Relaxed structures from a DFT study of CCC(C)O adsorbed on Mo(321)

They can include metastable forms and reference structures, such as a clean host or a free molecule. Learned potentials proposed many of the starting structures, and made any amorphous part.

A slab (C4Mo66O), relaxed in rev-vdW-DF2 with the first 30 atoms held:
71
Lattice="9.9571 0 0 -1.9914 11.1768 0 0 0 22.5" pbc="T T F"
Mo 0 0 6
Mo 7.966 1.863 6
Mo 5.974 3.726 6
Mo 3.983 5.588 6
Mo 1.991 7.451 6
Mo 0 9.314 6
Mo 2.987 0.532 6.841
Mo 0.996 2.395 6.841
Mo 8.961 4.258 6.841
Mo 6.97 6.121 6.841
Mo 4.978 7.983 6.841
Mo 2.987 9.846 6.841
Mo 5.974 1.065 7.683
Mo 3.983 2.927 7.683
Mo 1.991 4.79 7.683
Mo 0 6.653 7.683
Mo 7.966 8.516 7.683
Mo 5.974 10.379 7.683
Mo 8.961 1.597 8.525
Mo 6.97 3.46 8.525
Mo 4.978 5.322 8.525
Mo 2.987 7.185 8.525
Mo 0.996 9.048 8.525
Mo -0.996 10.911 8.525
Mo 3.983 0.266 9.366
Mo 1.991 2.129 9.366
Mo 0 3.992 9.366
Mo 7.966 5.854 9.366
Mo 5.974 7.717 9.366
Mo 3.983 9.58 9.366
Mo 6.979 0.79 10.2
Mo 4.996 2.665 10.22
Mo 3.001 4.522 10.211
Mo 1.009 6.386 10.218
Mo -0.978 8.237 10.199
Mo 6.97 10.11 10.175
Mo 0.041 1.303 11.077
Mo 8 3.152 11.089
Mo 6.016 5.029 11.078
Mo 4.015 6.896 11.072
Mo 2.024 8.778 11.084
Mo 0.055 10.633 11.065
Mo 5.042 0.011 11.873
Mo 3.048 1.837 11.895
Mo 1.028 3.699 11.927
Mo -0.963 5.557 11.917
Mo 6.989 7.406 11.9
Mo 4.996 9.295 11.889
Mo 7.993 9.752 12.638
Mo 8.005 0.516 12.762
Mo 5.995 2.375 12.763
Mo 3.992 4.245 12.766
Mo 2.006 6.116 12.767
Mo 0.029 7.944 12.785
Mo 6.953 4.814 13.511
Mo 4.934 6.67 13.501
Mo 2.966 8.566 13.494
Mo 1 1.111 13.569
Mo 8.923 2.969 13.616
Mo 0.943 10.361 13.59
Mo 3.984 1.559 14.2
Mo 1.984 3.485 14.232
Mo -0.012 5.318 14.247
Mo 7.939 7.21 14.24
Mo 5.919 8.991 14.275
Mo 3.933 10.898 14.323
C -0.882 10.19 14.517
C 9.052 1.118 14.576
C 7.775 9.899 14.953
C 6.779 11.021 15.138
O 5.582 10.622 15.717

A slab (C4Mo66O), relaxed in rev-vdW-DF2 with the first 30 atoms held:
71
Lattice="9.9571 0 0 -1.9914 11.1768 0 0 0 22.5" pbc="T T F"
Mo 0 0 6
Mo 7.966 1.863 6
Mo 5.974 3.726 6
Mo 3.983 5.588 6
Mo 1.991 7.451 6
Mo 0 9.314 6
Mo 2.987 0.532 6.841
Mo 0.996 2.395 6.841
Mo 8.961 4.258 6.841
Mo 6.97 6.121 6.841
Mo 4.978 7.983 6.841
Mo 2.987 9.846 6.841
Mo 5.974 1.065 7.683
Mo 3.983 2.927 7.683
Mo 1.991 4.79 7.683
Mo 0 6.653 7.683
Mo 7.966 8.516 7.683
Mo 5.974 10.379 7.683
Mo 8.961 1.597 8.525
Mo 6.97 3.46 8.525
Mo 4.978 5.322 8.525
Mo 2.987 7.185 8.525
Mo 0.996 9.048 8.525
Mo -0.996 10.911 8.525
Mo 3.983 0.266 9.366
Mo 1.991 2.129 9.366
Mo 0 3.992 9.366
Mo 7.966 5.854 9.366
Mo 5.974 7.717 9.366
Mo 3.983 9.58 9.366
Mo 6.977 0.799 10.217
Mo 4.983 2.667 10.248
Mo 3 4.511 10.202
Mo 0.995 6.374 10.191
Mo -0.977 8.243 10.207
Mo 6.985 10.115 10.197
Mo 4.033 6.908 11.043
Mo 0.029 1.301 11.062
Mo 7.989 3.196 11.081
Mo 6.008 5.032 11.099
Mo 2.036 8.746 11.08
Mo 0.047 10.616 11.07
Mo 3.022 1.834 11.916
Mo 1.016 3.682 11.905
Mo -0.956 5.581 11.887
Mo 7.074 7.447 11.868
Mo 5.019 9.303 11.915
Mo 3.012 11.123 11.925
Mo 1.919 6.137 12.694
Mo 7.98 9.823 12.748
Mo 7.969 0.526 12.752
Mo 6.004 2.352 12.808
Mo 3.93 4.373 12.831
Mo 0.03 8 12.773
Mo 0.939 0.995 13.513
Mo 8.93 2.972 13.483
Mo 5.095 6.785 13.491
Mo 0.985 10.356 13.508
Mo 6.886 4.763 13.619
Mo 2.981 8.453 13.562
Mo 7.991 7.15 14.208
Mo 5.986 9.089 14.239
Mo 3.942 10.851 14.237
Mo 4.016 1.664 14.266
Mo 1.812 3.206 14.28
Mo -0.008 5.306 14.308
C 3.354 6.139 14.331
C 5.227 3.681 14.463
C 3.91 3.777 15.029
C 3.064 4.989 15.139
O 1.794 4.812 15.656

A slab (C4Mo66O), relaxed in rev-vdW-DF2 with the first 30 atoms held:
71
Lattice="9.9571 0 0 -1.9914 11.1768 0 0 0 22.5" pbc="T T F"
Mo 0 0 6
Mo 7.966 1.863 6
Mo 5.974 3.726 6
Mo 3.983 5.588 6
Mo 1.991 7.451 6
Mo 0 9.314 6
Mo 2.987 0.532 6.841
Mo 0.996 2.395 6.841
Mo 8.961 4.258 6.841
Mo 6.97 6.121 6.841
Mo 4.978 7.983 6.841
Mo 2.987 9.846 6.841
Mo 5.974 1.065 7.683
Mo 3.983 2.927 7.683
Mo 1.991 4.79 7.683
Mo 0 6.653 7.683
Mo 7.966 8.516 7.683
Mo 5.974 10.379 7.683
Mo 8.961 1.597 8.525
Mo 6.97 3.46 8.525
Mo 4.978 5.322 8.525
Mo 2.987 7.185 8.525
Mo 0.996 9.048 8.525
Mo -0.996 10.911 8.525
Mo 3.983 0.266 9.366
Mo 1.991 2.129 9.366
Mo 0 3.992 9.366
Mo 7.966 5.854 9.366
Mo 5.974 7.717 9.366
Mo 3.983 9.58 9.366
Mo 6.981 0.789 10.206
Mo 4.985 2.66 10.232
Mo 2.991 4.52 10.188
Mo 1.015 6.378 10.218
Mo -0.97 8.248 10.214
Mo 6.985 10.112 10.2
Mo 0.036 1.303 11.059
Mo 7.992 3.183 11.067
Mo 6.012 5.039 11.087
Mo 4.013 6.895 11.063
Mo 2.028 8.749 11.089
Mo 0.049 10.621 11.075
Mo 3.013 1.849 11.925
Mo 1.009 3.706 11.863
Mo -0.942 5.582 11.889
Mo 7.05 7.437 11.874
Mo 5.009 9.3 11.922
Mo 3.014 11.137 11.921
Mo 8.007 0.515 12.762
Mo 6.032 2.305 12.785
Mo 3.997 4.233 12.76
Mo 1.981 6.103 12.791
Mo 0.027 8.012 12.782
Mo 7.982 9.828 12.752
Mo 0.983 1.097 13.494
Mo 8.948 2.944 13.471
Mo 5.002 6.781 13.5
Mo 0.957 10.39 13.515
Mo 6.905 4.753 13.56
Mo 2.938 8.548 13.659
Mo -0.079 5.259 14.222
Mo 7.928 7.167 14.196
Mo 6.021 9.078 14.233
Mo 4.046 1.652 14.297
Mo 1.802 3.397 14.306
Mo 3.947 10.884 14.253
C 5.319 3.583 14.394
C 3.106 6.689 14.621
C 3.845 5.517 14.745
C 4.177 4.169 15.077
O 3.329 3.268 15.729

A slab (C4Mo66O), relaxed in rev-vdW-DF2 with the first 30 atoms held:
71
Lattice="9.9571 0 0 -1.9914 11.1768 0 0 0 22.5" pbc="T T F"
Mo 0 0 6
Mo 7.966 1.863 6
Mo 5.974 3.726 6
Mo 3.983 5.588 6
Mo 1.991 7.451 6
Mo 0 9.314 6
Mo 2.987 0.532 6.841
Mo 0.996 2.395 6.841
Mo 8.961 4.258 6.841
Mo 6.97 6.121 6.841
Mo 4.978 7.983 6.841
Mo 2.987 9.846 6.841
Mo 5.974 1.065 7.683
Mo 3.983 2.927 7.683
Mo 1.991 4.79 7.683
Mo 0 6.653 7.683
Mo 7.966 8.516 7.683
Mo 5.974 10.379 7.683
Mo 8.961 1.597 8.525
Mo 6.97 3.46 8.525
Mo 4.978 5.322 8.525
Mo 2.987 7.185 8.525
Mo 0.996 9.048 8.525
Mo -0.996 10.911 8.525
Mo 3.983 0.266 9.366
Mo 1.991 2.129 9.366
Mo 0 3.992 9.366
Mo 7.966 5.854 9.366
Mo 5.974 7.717 9.366
Mo 3.983 9.58 9.366
Mo 6.987 0.799 10.212
Mo 4.992 2.648 10.204
Mo 2.996 4.514 10.183
Mo 1.006 6.379 10.189
Mo -0.974 8.248 10.223
Mo 6.983 10.106 10.208
Mo 0.036 1.303 11.072
Mo 7.998 3.192 11.085
Mo 6.028 5.045 11.075
Mo 4.02 6.896 11.071
Mo 2.029 8.743 11.082
Mo 0.046 10.616 11.073
Mo 2.999 1.819 11.92
Mo 1.011 3.71 11.862
Mo -0.919 5.587 11.893
Mo 7.029 7.418 11.904
Mo 5.02 9.31 11.922
Mo 3.022 11.139 11.91
Mo 4.031 4.185 12.684
Mo 2.029 6.102 12.737
Mo 7.984 0.538 12.768
Mo 6.006 2.332 12.76
Mo 0.015 7.972 12.761
Mo 7.99 9.833 12.761
Mo 0.953 1.051 13.484
Mo 8.954 2.986 13.502
Mo 0.976 10.394 13.502
Mo 6.904 4.769 13.615
Mo 4.973 6.731 13.553
Mo 2.953 8.539 13.619
Mo 7.955 7.158 14.196
Mo 5.982 9.098 14.232
Mo 3.969 10.913 14.249
Mo 3.998 1.611 14.263
Mo 1.901 3.45 14.266
Mo -0.003 5.273 14.292
C 5.058 4.827 14.537
C 2.937 6.729 14.606
C 2.648 5.427 15.021
C 3.807 4.448 15.1
O 3.514 3.205 15.667

A slab (C4Mo66O), relaxed in rev-vdW-DF2 with the first 30 atoms held:
71
Lattice="9.9571 0 0 -1.9914 11.1768 0 0 0 22.5" pbc="T T F"
Mo 0 0 6
Mo 7.966 1.863 6
Mo 5.974 3.726 6
Mo 3.983 5.588 6
Mo 1.991 7.451 6
Mo 0 9.314 6
Mo 2.987 0.532 6.841
Mo 0.996 2.395 6.841
Mo 8.961 4.258 6.841
Mo 6.97 6.121 6.841
Mo 4.978 7.983 6.841
Mo 2.987 9.846 6.841
Mo 5.974 1.065 7.683
Mo 3.983 2.927 7.683
Mo 1.991 4.79 7.683
Mo 0 6.653 7.683
Mo 7.966 8.516 7.683
Mo 5.974 10.379 7.683
Mo 8.961 1.597 8.525
Mo 6.97 3.46 8.525
Mo 4.978 5.322 8.525
Mo 2.987 7.185 8.525
Mo 0.996 9.048 8.525
Mo -0.996 10.911 8.525
Mo 3.983 0.266 9.366
Mo 1.991 2.129 9.366
Mo 0 3.992 9.366
Mo 7.966 5.854 9.366
Mo 5.974 7.717 9.366
Mo 3.983 9.58 9.366
Mo 6.99 0.788 10.208
Mo 5.004 2.66 10.216
Mo 3.006 4.524 10.203
Mo 1.01 6.382 10.203
Mo -0.986 8.248 10.23
Mo 6.975 10.108 10.181
Mo 0.047 1.306 11.082
Mo 8.011 3.156 11.081
Mo 6.023 5.023 11.076
Mo 4.025 6.891 11.063
Mo 2.03 8.772 11.073
Mo 0.046 10.621 11.087
Mo 3.059 1.85 11.885
Mo 1.031 3.73 11.905
Mo -0.969 5.556 11.923
Mo 6.982 7.419 11.913
Mo 5.005 9.289 11.878
Mo 3.028 11.171 11.894
Mo 7.929 9.774 12.732
Mo 7.993 0.529 12.794
Mo 6.015 2.423 12.776
Mo 4.001 4.249 12.75
Mo 2.041 6.117 12.761
Mo 0.1 7.933 12.775
Mo 1.078 1.173 13.506
Mo 6.921 4.749 13.507
Mo 4.974 6.656 13.501
Mo 3.01 8.519 13.473
Mo 8.969 2.95 13.641
Mo 0.864 10.342 13.608
Mo 3.971 1.617 14.207
Mo 2.029 3.505 14.232
Mo -0.008 5.284 14.238
Mo 7.997 7.249 14.241
Mo 3.851 10.873 14.2
Mo 5.875 9.064 14.336
C -0.799 9.025 14.447
C 9.143 1.075 14.554
C -1.128 10.412 14.652
C 7.494 10.918 15.047
O 6.702 10.146 15.811
